Relaxed structures from a DFT study of interstitial H near the interface of amorphous Al2O3 on amorphous InGa3Zn2O8

They can include metastable forms and reference structures, such as a clean host or a free molecule. Learned potentials proposed many of the starting structures, and made any amorphous part.

A periodic cell (Al52Ga30HIn10O158Zn20, charge -1), relaxed in r2SCAN:
271
Lattice="11 0 0 0 11 0 0 0 25.3497" pbc="T T T"
Ga 8.366 3.921 0.228
O 7.883 9.394 0.196
O 0.297 9.912 0.265
In 2.502 3.905 0.465
O 5.58 7.188 0.647
Zn 7.618 0.361 0.73
Zn 3.626 0.672 0.714
Ga 9.595 9.097 0.923
Ga 5.533 5.234 0.962
Ga 3.453 7.356 0.999
O 3.679 5.479 1.147
O 8.967 5.482 1.113
O 5.791 3.202 1.202
O 1.529 7.739 1.185
In 0.008 6.195 1.282
O 8.984 2.826 1.587
O 3.007 2.284 1.678
Zn 10.922 2.848 1.728
O 3.312 10.062 1.699
O 0.368 0.97 1.781
Zn 1.446 9.729 1.907
O 9 10.568 2.105
O 6.274 0.353 2.151
O 0.831 4.437 2.292
O 9.868 7.805 2.315
Ga 6.035 2.094 2.616
Zn 8.3 6.403 2.736
O 6.012 5.517 2.781
O 3.951 7.804 2.777
O 7.248 8.013 3.003
Ga 10.28 0.363 3.198
Zn 8.727 3.651 3.288
Ga 5.639 7.286 3.357
Ga 3.864 9.831 3.433
Ga 2.829 1.999 3.462
In 7.296 10.019 3.453
O 0.39 9.82 3.602
O 0.95 6.7 3.791
O 4.65 2.526 3.86
O 7.293 2.451 3.91
Zn 4.789 4.569 3.905
Ga 10.716 8.058 3.955
O 2.871 0.314 4.095
Ga 1.282 4.794 4.059
O 10.004 1.911 4.242
O 8.73 5.255 4.264
Zn 2.786 7.125 4.304
O 5.436 9.739 4.374
O 1.759 2.941 4.57
O 3.113 5.217 4.654
O 8.724 10.696 4.865
O 2.981 8.886 5.03
Zn 1.631 10.317 5.133
Ga 8.309 1.532 5.197
O 5.222 7.201 5.174
Ga 5.468 2.432 5.576
O 5.9 4.24 5.602
O 10.06 7.986 5.635
O 0.52 4.715 5.793
Zn 10.692 2.925 5.859
Ga 4.66 8.836 5.971
O 6.65 1.112 6.065
In 7.825 5.005 6.174
Zn 4.828 5.831 6.413
O 8.734 2.889 6.476
In 2.435 3.872 6.536
Zn 10.765 6.323 6.611
O 4.015 2.401 6.73
In 9.128 9.564 6.666
O 0.61 10.281 6.715
O 4.559 10.433 6.992
O 7.086 9.128 7.17
O 0.938 2.477 7.418
Ga 6.351 10.802 7.381
O 9.193 5.75 7.485
O 1.34 7.034 7.522
O 6.349 5.954 7.65
Zn 1.545 0.639 7.689
O 3.664 5.069 7.749
O 4.251 8.02 7.753
Ga 0.877 8.743 7.806
O 8.786 0.248 8.032
Ga 4.419 1.89 8.446
In 8.014 2.241 8.455
O 10.119 8.893 8.494
O 6.11 1.157 8.686
Zn 2.938 6.707 8.674
Ga 3.882 9.753 8.659
In 6.213 7.791 8.756
O 3.12 0.696 8.89
Ga 5.466 4.797 8.96
O 2.08 9.403 8.988
Ga 0.365 2.719 9.198
O 7.136 3.988 9.23
Zn 8.777 5.151 9.247
O 9.648 3.23 9.505
O 5.49 9.66 9.645
O 0.224 0.852 9.694
O 4.5 3.256 9.676
Ga 9.564 10.892 9.731
O 1.632 3.93 9.81
O 4.88 6.291 9.934
Ga 9.53 7.871 9.907
O 7.815 7.228 9.976
O 10.168 6.224 10.343
Zn 1.856 10.979 10.324
Zn 6.288 0.224 10.549
O 8.189 0.972 10.548
O 2.315 6.901 10.745
Ga 3.082 3.308 10.825
O 9.769 9.438 10.993
In 0.834 5.395 11.16
O 2.959 9.844 11.39
O 2.42 1.744 11.563
In 9.092 2.614 11.565
Zn 7.723 6.272 11.728
Ga 4.271 6.43 11.683
O 5.279 1.04 12.043
O 10.99 3.484 11.982
O 3.472 4.674 12.044
Ga 2.184 8.339 11.965
O 8.239 4.469 12.216
O 5.965 6.9 12.4
Zn 3.606 0.243 12.523
O 10.224 1.095 12.793
Ga 1.012 1.561 12.797
Ga 9.797 9.016 12.801
O 8.43 7.779 12.998
O 0.597 8.303 13.025
O 3.457 7.505 13.066
O 0.619 5.602 13.314
Ga 6.109 1.877 13.394
Ga 6.664 8.234 13.503
O 1.901 0.09 13.557
O 7.955 2.09 13.617
O 5.978 3.686 13.738
Al 0.027 4.016 13.674
Zn 4.138 4.233 13.742
O 6.548 10.034 13.795
Al 7.822 4.062 13.874
O 1.229 2.815 14.13
Al 0.7 7.025 14.279
Ga 9.245 0.851 14.389
O 9.656 9.986 14.374
O 9.556 3.934 14.649
O 7.513 5.58 14.84
Al 3.734 7.528 14.866
O 5.488 1.37 15.136
O 4.203 5.721 15.072
O 5.782 7.619 15.12
O 3.339 9.32 15.165
Al 1.99 10.502 15.179
O 2.073 6.805 15.315
O 10.33 7.282 15.333
Al 6.433 10.845 15.322
O 3.308 3.454 15.539
Al 5.889 5.803 15.652
Al 8.762 6.518 15.765
O 8.048 0.366 15.906
O 10.483 1.782 15.855
Al 1.653 2.592 15.854
Al 2.571 5.17 15.913
Al 9.944 9.001 15.871
O 2.307 0.977 16.091
O 8.294 8.244 16.135
O 0.611 9.755 16.096
Al 4.826 2.711 16.193
O 0.865 4.259 16.173
Al 9.882 3.619 16.441
H 10.504 1.042 16.48
O 5.845 4.139 16.527
O 5.739 9.818 16.545
Al 6.61 8.239 16.765
Al 4.075 9.382 16.798
O 8.165 2.881 16.96
O 9.051 5.202 16.955
O 4.106 7.664 17.041
O 6.754 6.391 17.196
Al 7.38 4.429 17.386
Al 8.016 1.217 17.481
O 4.378 1.952 17.687
O 2.711 5.327 17.653
O 2.902 10.214 17.688
Al 1.154 9.639 17.838
O 1.626 2.551 17.854
Al 2.75 1.033 17.977
O 10.374 3.461 18.246
Al 2.947 7.002 18.185
O 1.479 7.962 18.234
O 10.298 9.129 18.227
Al 1.266 4.374 18.273
O 6.615 0.621 18.352
O 9.482 0.839 18.434
O 6.93 8.556 18.493
O 0.19 5.751 18.585
O 0.96 0.246 18.654
Al 0.029 1.862 18.694
Al 9.548 5.08 19.001
Al 7.334 6.858 18.962
Al 10.835 7.452 18.995
O 7.606 4.783 19.105
O 9.075 6.878 19.131
Al 5.22 1.557 19.238
Al 9.571 10.295 19.386
Al 6.46 10.053 19.456
O 4.776 9.366 19.62
O 3.474 0.944 19.708
O 3.546 6.832 19.81
O 6.063 2.905 20.14
O 1.951 4.284 20.065
O 6.037 6.442 20.097
O 8.072 10.162 20.238
O 0.555 1.921 20.368
Al 1.089 0.165 20.549
Al 6.224 4.698 20.539
O 5.789 0.459 20.639
Al 4.991 7.849 20.634
O 2.174 9.742 20.595
O 9.896 4.701 20.706
O 0.289 7.489 20.706
Al 3.86 10.459 20.707
Al 3.03 5.506 20.827
O 10.523 10.382 20.834
Al 1.427 3.089 21.282
O 4.45 4.588 21.368
Al 6.666 1.804 21.506
O 6.373 8.663 21.496
Al 0.157 5.829 21.588
Al 1.825 8.163 21.562
O 3.7 8.273 21.887
Al 7.725 9.62 21.901
O 8.346 2.366 21.957
O 7.272 4.894 22.031
O 1.924 6.276 21.959
Al 8.949 4.227 22.155
O 1.133 0.39 22.333
O 2.785 2.466 22.273
O 0.548 4.04 22.433
O 4.011 10.952 22.499
Al 10.721 10.197 22.647
Al 4.223 3.417 22.682
O 9.191 9.072 22.736
O 7.199 0.148 22.837
O 5.713 2.481 22.848
O 9.856 6.039 22.788
O 0.906 8.83 23.049
Al 2.596 0.85 23.091
O 5.084 6.41 23.316
Al 6.651 5.785 23.445
Al 8.561 1.43 23.479
Al 4.299 7.925 23.487
Al 5.475 10.832 23.535
Al 9.327 7.486 23.57
O 10.035 0.506 23.891
O 9.33 3.731 23.927
O 7.648 7.135 24.029
Al 0.094 3.985 24.102
O 5.493 9.156 24.104
O 4.106 3.519 24.436
O 2.971 8.027 24.627
O 2.178 0.581 24.738
Al 5.758 2.617 24.78
O 6.694 4.599 24.817
Al 1.141 8.395 24.796
O 5.164 0.891 24.895
O 7.578 1.941 24.866
O 0.97 5.194 25.006
O 10.351 7.717 24.994
O 0.566 2.609 25.099
Al 6.666 8.223 25.073
Al 0.467 0.768 25.266

A periodic cell (Al52Ga30HIn10O158Zn20, charge +1), relaxed in HSE06:
271
Lattice="11 0 0 0 11 0 0 0 25.3497" pbc="T T T"
Ga 8.374 3.946 0.224
O 7.873 9.385 0.222
O 0.29 9.926 0.282
In 2.541 3.907 0.403
Zn 7.538 0.328 0.692
Zn 3.613 0.683 0.665
O 5.607 7.204 0.682
Ga 5.546 5.25 0.946
Ga 9.592 9.105 0.921
Ga 3.457 7.347 0.973
O 3.692 5.477 1.119
O 8.962 5.497 1.141
O 5.806 3.199 1.196
In 10.991 6.208 1.231
O 1.528 7.734 1.175
O 8.986 2.863 1.601
O 0.361 1.016 1.743
O 2.991 2.308 1.66
Zn 10.93 2.899 1.653
O 3.296 10.126 1.737
Zn 1.452 9.701 1.888
O 8.983 10.557 2.141
O 6.274 0.357 2.182
O 0.755 4.492 2.327
O 9.874 7.81 2.313
Ga 6.035 2.101 2.61
O 3.941 7.819 2.75
O 5.985 5.518 2.781
Zn 8.311 6.419 2.756
Ga 10.297 0.399 3.12
O 7.247 8.001 3.088
Zn 8.663 3.671 3.274
Ga 5.617 7.288 3.328
Ga 2.817 2.014 3.437
Ga 3.86 9.879 3.448
In 7.281 10.007 3.447
O 0.372 9.847 3.582
O 4.641 2.542 3.85
O 7.269 2.439 3.94
Zn 4.761 4.579 3.894
O 0.933 6.73 3.878
Ga 10.704 8.091 3.945
O 2.877 0.358 4.132
Ga 1.251 4.82 4.066
O 9.988 1.816 4.298
O 8.675 5.237 4.3
Zn 2.787 7.134 4.263
O 5.421 9.745 4.391
O 1.753 2.954 4.558
O 3.09 5.213 4.671
O 2.952 8.905 4.998
O 8.575 10.658 4.964
Zn 1.604 10.332 5.095
Ga 8.281 1.501 5.207
O 5.149 7.195 5.151
Ga 5.439 2.443 5.56
O 5.867 4.244 5.619
O 10.011 8.013 5.612
O 0.498 4.683 5.801
Zn 10.667 2.906 5.856
Ga 4.599 8.817 5.949
O 6.612 1.161 6.131
In 7.771 4.964 6.182
Zn 4.77 5.848 6.421
O 8.72 2.839 6.504
In 2.415 3.856 6.494
Zn 10.707 6.319 6.553
O 4.001 2.414 6.734
In 9.057 9.533 6.686
O 0.598 10.284 6.688
O 4.492 10.398 6.985
O 7.04 9.143 7.231
Ga 6.26 10.792 7.347
O 0.928 2.472 7.445
O 1.3 7.03 7.439
O 9.15 5.704 7.455
Zn 1.497 0.613 7.706
O 6.283 5.949 7.663
Ga 0.843 8.728 7.735
O 3.601 5.051 7.751
O 4.199 7.986 7.758
O 8.823 0.214 8.081
Ga 4.376 1.877 8.443
O 10.09 8.774 8.405
In 7.98 2.166 8.455
Ga 3.826 9.713 8.649
O 6.056 1.116 8.692
Zn 2.81 6.661 8.684
In 6.144 7.775 8.766
O 3.084 0.684 8.877
Ga 5.397 4.778 8.942
O 2.02 9.412 8.929
O 7.07 3.925 9.111
Ga 0.326 2.69 9.207
Zn 8.71 5.088 9.201
O 9.604 3.174 9.532
O 5.415 9.629 9.649
O 0.198 0.834 9.695
O 4.424 3.241 9.667
Ga 9.489 7.823 9.833
Ga 9.537 10.907 9.794
O 1.541 3.893 9.899
O 7.767 7.243 9.935
O 4.872 6.254 9.977
Zn 1.839 10.958 10.315
O 10.024 6.161 10.382
Zn 6.209 0.2 10.537
O 8.13 0.953 10.541
O 2.074 6.815 10.63
Ga 3.031 3.288 10.861
O 9.788 9.386 10.921
In 0.676 5.319 11.224
O 2.903 9.767 11.345
O 2.347 1.711 11.566
In 9.079 2.578 11.605
Zn 7.832 6.268 11.715
Ga 4.473 6.345 11.761
Ga 2.209 8.199 11.853
O 3.57 4.63 12.046
O 5.211 0.937 12.078
O 10.952 3.378 12.137
O 8.214 4.425 12.197
O 6.101 6.956 12.411
Zn 3.498 0.183 12.504
O 10.099 0.885 12.652
Ga 9.946 8.925 12.731
Ga 0.878 1.472 12.789
O 8.538 7.76 12.933
O 0.65 8.175 12.947
O 3.516 7.438 12.964
O 0.581 5.523 13.323
Ga 6.027 1.889 13.358
O 7.868 1.973 13.439
O 1.826 0.006 13.523
Ga 6.851 8.25 13.553
O 5.996 3.685 13.73
Zn 4.136 4.222 13.787
O 6.97 10.161 13.842
Al 0.089 3.942 13.9
Al 7.834 4.06 13.874
Ga 8.772 0.383 13.964
O 1.168 2.586 14.184
Al 0.699 6.961 14.268
O 9.761 9.856 14.32
O 9.495 3.784 14.683
O 7.562 5.609 14.8
Al 3.759 7.523 14.8
O 4.26 5.751 15.046
O 5.5 1.387 15.118
O 5.854 7.672 15.067
O 3.4 9.321 15.086
O 2.118 6.809 15.231
Al 2.04 10.512 15.166
O 10.363 7.254 15.347
Al 6.485 10.925 15.393
O 3.328 3.475 15.501
Al 5.941 5.826 15.63
Al 8.774 6.531 15.799
O 8.133 0.419 15.865
Al 1.65 2.573 15.907
O 0.858 4.314 15.862
Al 2.553 5.179 15.886
Al 10.026 8.978 15.904
H 10.499 1.162 15.986
O 2.411 0.982 16.071
O 8.336 8.273 16.104
O 0.68 9.746 16.065
Al 4.846 2.746 16.186
O 10.813 1.949 16.43
Al 9.895 3.627 16.489
O 5.902 4.159 16.492
O 5.769 9.815 16.489
Al 4.107 9.366 16.737
Al 6.66 8.258 16.751
O 8.216 2.89 17.03
O 9.075 5.209 16.951
O 4.13 7.653 16.991
O 6.812 6.421 17.149
Al 7.414 4.433 17.401
Al 8.093 1.217 17.488
O 2.673 5.347 17.618
O 2.972 10.214 17.647
O 4.455 1.978 17.672
O 1.775 2.667 17.824
Al 1.218 9.666 17.805
Al 2.824 1.055 17.952
Al 2.975 7.011 18.168
O 1.524 7.996 18.226
O 10.335 9.154 18.165
O 6.656 0.607 18.296
O 10.479 3.563 18.269
Al 1.327 4.39 18.423
O 9.489 0.837 18.485
Al 0.069 1.857 18.475
O 6.943 8.566 18.47
O 1.042 0.279 18.576
O 0.255 5.796 18.618
Al 9.603 5.125 19.001
Al 7.373 6.873 18.955
Al 10.882 7.493 18.985
O 7.631 4.844 19.1
O 9.118 6.918 19.084
Al 5.282 1.575 19.221
Al 6.495 10.079 19.433
Al 9.586 10.291 19.366
O 4.823 9.39 19.635
O 3.553 0.953 19.672
O 3.583 6.831 19.79
O 6.099 2.948 20.125
O 2.003 4.315 20.123
O 6.075 6.479 20.097
O 0.606 1.959 20.221
O 8.097 10.104 20.224
Al 1.092 0.219 20.48
Al 6.254 4.737 20.544
O 5.884 0.501 20.613
Al 5.023 7.875 20.635
O 2.188 9.789 20.582
O 9.903 4.761 20.71
O 0.306 7.537 20.703
Al 3.868 10.474 20.678
O 10.557 10.389 20.791
Al 3.068 5.551 20.868
Al 1.417 3.068 21.262
O 4.491 4.627 21.396
Al 6.708 1.858 21.483
Al 0.172 5.867 21.573
Al 1.831 8.205 21.551
O 6.371 8.668 21.555
O 3.703 8.278 21.872
Al 7.739 9.62 21.894
O 8.375 2.39 21.979
O 7.297 4.916 22.041
O 1.927 6.314 21.964
Al 8.982 4.259 22.165
O 1.121 0.468 22.27
O 2.8 2.482 22.254
O 0.533 4.026 22.409
O 4.032 10.975 22.464
Al 10.742 10.23 22.602
Al 4.25 3.409 22.659
O 9.217 9.093 22.721
O 7.232 0.14 22.848
O 5.738 2.475 22.839
O 9.897 6.066 22.797
Al 2.598 0.858 23.041
O 0.932 8.889 23.046
Al 6.664 5.805 23.445
O 5.103 6.45 23.372
Al 8.559 1.409 23.469
Al 4.304 7.962 23.475
Al 5.495 10.848 23.501
Al 9.344 7.512 23.553
O 10.056 0.515 23.876
O 9.343 3.789 23.949
O 7.67 7.15 24.026
Al 0.107 3.996 24.078
O 5.486 9.184 24.118
O 4.133 3.508 24.415
O 2.978 8.054 24.631
O 2.174 0.572 24.689
Al 5.783 2.614 24.766
O 6.705 4.619 24.827
Al 1.146 8.425 24.783
O 5.194 0.885 24.892
O 7.6 1.94 24.867
O 0.99 5.177 25.015
O 10.361 7.739 24.988
O 0.589 2.619 25.072
Al 6.66 8.223 25.05
Al 0.469 0.778 25.225

A periodic cell (Al52Ga30HIn10O158Zn20, charge +1), relaxed in HSE06:
271
Lattice="11 0 0 0 11 0 0 0 25.3497" pbc="T T T"
Ga 8.378 3.934 0.218
O 7.879 9.371 0.214
O 0.293 9.909 0.273
In 2.539 3.903 0.406
Zn 7.551 0.313 0.692
Zn 3.613 0.69 0.687
O 5.608 7.198 0.656
Ga 5.551 5.245 0.937
Ga 9.596 9.09 0.921
Ga 3.464 7.342 0.971
O 3.697 5.472 1.113
O 8.963 5.493 1.125
O 5.809 3.193 1.195
In 10.994 6.198 1.239
O 1.534 7.723 1.169
O 8.994 2.86 1.596
O 0.36 1.003 1.74
O 2.991 2.315 1.675
Zn 10.94 2.888 1.662
O 3.3 10.124 1.745
Zn 1.456 9.697 1.883
O 8.994 10.546 2.135
O 6.29 0.355 2.181
O 0.757 4.488 2.338
O 9.887 7.802 2.322
Ga 6.055 2.098 2.608
Zn 8.314 6.418 2.745
O 3.956 7.821 2.741
O 6.002 5.525 2.767
Ga 10.304 0.388 3.127
O 7.257 8.008 3.07
Zn 8.681 3.675 3.27
Ga 5.63 7.294 3.321
Ga 2.835 2.022 3.455
Ga 3.869 9.889 3.454
In 7.298 10.011 3.454
O 0.387 9.843 3.587
O 7.29 2.438 3.935
O 4.664 2.543 3.852
Zn 4.786 4.578 3.883
O 0.962 6.739 3.879
Ga 10.723 8.086 3.955
O 2.883 0.363 4.14
Ga 1.276 4.832 4.07
O 10.016 1.825 4.288
O 8.7 5.247 4.287
Zn 2.818 7.142 4.266
O 5.437 9.761 4.389
O 1.77 2.964 4.572
O 3.119 5.218 4.654
O 2.974 8.914 5.005
O 8.616 10.666 4.952
O 5.167 7.217 5.143
Zn 1.615 10.33 5.107
Ga 8.316 1.514 5.206
Ga 5.485 2.454 5.555
O 5.912 4.258 5.601
O 10.06 8.027 5.637
Zn 10.706 2.922 5.85
O 0.536 4.709 5.812
Ga 4.627 8.843 5.952
O 6.656 1.172 6.132
In 7.814 4.986 6.181
Zn 4.819 5.849 6.395
O 8.758 2.866 6.485
In 2.449 3.862 6.501
Zn 10.762 6.336 6.592
O 4.05 2.433 6.732
In 9.109 9.559 6.691
O 0.628 10.295 6.712
O 4.548 10.429 6.988
O 7.097 9.161 7.243
O 0.96 2.488 7.442
Ga 6.319 10.811 7.367
O 9.184 5.736 7.452
O 1.319 7.057 7.531
O 6.319 5.985 7.644
Zn 1.522 0.634 7.732
O 3.642 5.072 7.721
O 4.238 8.031 7.753
Ga 0.871 8.762 7.798
O 8.846 0.258 8.063
Ga 4.435 1.901 8.439
In 8.025 2.213 8.447
O 10.115 8.872 8.471
O 6.113 1.144 8.7
Zn 2.913 6.699 8.669
Ga 3.874 9.757 8.653
In 6.182 7.797 8.767
O 3.136 0.717 8.878
Ga 5.443 4.809 8.93
O 2.069 9.456 8.962
O 7.117 3.971 9.094
Ga 0.363 2.736 9.208
Zn 8.769 5.142 9.216
O 9.639 3.214 9.507
O 5.469 9.661 9.649
O 0.245 0.866 9.689
O 4.478 3.274 9.654
O 1.611 3.934 9.849
Ga 9.584 10.926 9.761
O 4.861 6.282 9.932
O 7.8 7.225 9.945
Ga 9.505 7.878 9.885
Zn 1.907 0.025 10.341
O 10.148 6.235 10.314
Zn 6.277 0.23 10.555
O 8.207 0.993 10.552
O 2.263 6.876 10.733
Ga 3.078 3.313 10.834
O 9.754 9.447 10.963
In 0.781 5.401 11.177
O 2.942 9.821 11.388
O 2.42 1.738 11.558
In 9.118 2.613 11.598
Zn 7.723 6.287 11.735
Ga 4.294 6.405 11.698
O 10.965 3.529 11.995
O 3.523 4.652 12.043
Ga 2.187 8.306 11.96
O 5.289 1.026 12.056
O 8.206 4.456 12.173
O 5.97 6.917 12.385
Zn 3.644 0.174 12.549
O 10.265 1.093 12.779
Ga 1.055 1.518 12.838
Ga 9.803 9.017 12.785
O 8.42 7.812 12.942
O 3.462 7.485 13.049
O 0.583 8.28 12.983
O 0.636 5.603 13.305
Ga 6.135 1.857 13.406
Ga 6.665 8.237 13.514
O 1.95 0.063 13.575
O 7.982 2.069 13.563
O 6.002 3.663 13.722
Al 0.057 4.017 13.708
Zn 4.169 4.228 13.76
O 6.534 10.036 13.791
Al 7.827 4.074 13.851
O 1.263 2.803 14.109
Al 0.697 7.025 14.272
O 9.664 9.991 14.344
Ga 9.264 0.859 14.387
O 9.549 3.922 14.622
O 7.522 5.593 14.812
Al 3.741 7.522 14.872
O 5.501 1.366 15.128
O 4.215 5.723 15.063
O 5.796 7.618 15.114
O 3.369 9.31 15.156
Al 2.024 10.491 15.213
O 2.076 6.803 15.292
O 10.313 7.283 15.298
Al 6.439 10.834 15.328
O 3.329 3.458 15.525
Al 5.903 5.808 15.65
O 10.464 1.775 15.817
Al 1.678 2.604 15.847
Al 8.749 6.521 15.781
Al 9.952 9.001 15.843
O 8.052 0.372 15.885
Al 2.568 5.171 15.9
O 2.316 0.991 16.079
O 0.862 4.257 16.091
O 8.305 8.259 16.123
O 0.615 9.743 16.077
Al 4.841 2.71 16.195
Al 9.882 3.611 16.422
H 10.472 1.063 16.47
O 5.864 4.141 16.509
O 5.75 9.805 16.545
Al 6.632 8.241 16.772
Al 4.091 9.362 16.807
O 9.06 5.191 16.937
O 8.176 2.872 16.955
O 4.099 7.641 17.018
O 6.791 6.393 17.173
Al 7.396 4.418 17.378
Al 8.021 1.208 17.477
O 2.695 5.318 17.635
O 2.888 10.212 17.635
O 4.392 1.946 17.678
O 1.635 2.563 17.827
Al 1.148 9.632 17.826
Al 2.76 1.031 17.963
O 10.395 3.462 18.222
Al 2.94 6.989 18.169
O 1.484 7.959 18.227
O 10.313 9.127 18.221
Al 1.276 4.368 18.294
O 6.63 0.61 18.355
O 9.508 0.838 18.397
O 6.932 8.534 18.501
O 0.976 0.247 18.638
O 0.202 5.744 18.584
Al 0.046 1.861 18.675
Al 9.56 5.078 18.993
Al 7.348 6.84 18.962
Al 10.843 7.449 18.989
O 7.611 4.785 19.092
O 9.088 6.869 19.111
Al 5.239 1.535 19.225
Al 9.595 10.305 19.365
Al 6.467 10.011 19.505
O 4.752 9.367 19.57
O 3.484 0.933 19.686
O 3.561 6.812 19.784
O 6.071 2.896 20.138
O 1.97 4.28 20.063
O 6.051 6.436 20.102
O 8.103 10.194 20.221
O 0.578 1.922 20.345
Al 1.103 0.165 20.532
Al 6.232 4.689 20.536
O 5.791 0.45 20.64
Al 4.986 7.849 20.581
O 2.183 9.741 20.594
O 9.899 4.699 20.699
O 0.296 7.485 20.699
Al 3.866 10.455 20.687
Al 3.047 5.505 20.824
O 10.541 10.381 20.815
Al 1.441 3.083 21.271
O 4.465 4.586 21.378
O 6.382 8.734 21.378
Al 6.681 1.799 21.491
Al 1.829 8.159 21.545
Al 0.169 5.824 21.569
O 1.934 6.277 21.944
O 3.717 8.257 21.86
Al 7.75 9.636 21.871
O 8.355 2.364 21.962
O 7.281 4.883 22.029
Al 8.959 4.219 22.146
O 1.131 0.393 22.317
O 2.794 2.458 22.267
O 0.56 4.038 22.416
O 4.012 10.944 22.487
Al 10.732 10.196 22.622
Al 4.244 3.39 22.664
O 9.2 9.073 22.718
O 7.218 0.142 22.83
O 5.725 2.447 22.847
O 9.886 6.034 22.786
O 0.911 8.829 23.042
Al 2.597 0.839 23.068
O 5.108 6.428 23.345
Al 6.665 5.781 23.433
Al 8.564 1.416 23.469
Al 9.348 7.487 23.544
Al 4.303 7.935 23.464
Al 5.485 10.84 23.502
O 10.044 0.5 23.883
O 9.34 3.745 23.93
O 7.667 7.135 23.997
Al 0.102 3.99 24.076
O 5.518 9.155 24.058
O 4.132 3.495 24.42
O 2.987 8.048 24.625
O 2.177 0.576 24.717
Al 5.78 2.595 24.771
O 6.71 4.607 24.821
Al 1.146 8.401 24.782
O 5.193 0.864 24.903
O 7.595 1.927 24.867
O 0.984 5.169 25.018
O 10.353 7.72 24.988
Al 6.671 8.21 25.032
O 0.583 2.613 25.071
Al 0.464 0.769 25.229
